Relaxed structures: PtSn2 with Pd on 1 of 7 Pt sites and Al on 3 of 14 Sn sites

The cell and atoms relaxed within their starting symmetry. The learned potential PET-MAD chose the sites of any additives.

The crystal (Al3PdPt6Sn11), relaxed in r2SCAN:
21
Lattice="7.772 0.0048 -0.0128 -1.2906 7.6501 -0.0151 -1.3086 -1.5478 7.5342" pbc="T T T"
Pd 6.481 7.644 -0.023
Sn 6.497 2.404 0.267
Sn 3.837 7.198 0.848
Pt 3.858 1.992 1.103
Al 2.567 4.393 1.391
Sn 1.363 1.543 1.895
Pt 0.131 3.982 2.195
Sn -1.278 6.315 2.433
Sn 5.108 3.493 2.924
Pt 3.725 5.907 3.192
Al 3.851 0.608 3.502
Al 1.336 5.513 3.918
Pt 1.422 0.158 4.261
Sn 0.028 2.661 4.556
Sn 6.441 -0.21 5.052
Pt 5.126 2.16 5.29
Sn 3.813 4.61 5.609
Sn 2.584 1.719 6.197
Pt 1.296 4.105 6.488
Sn 1.303 -1.141 6.653
Sn -1.278 3.673 7.283
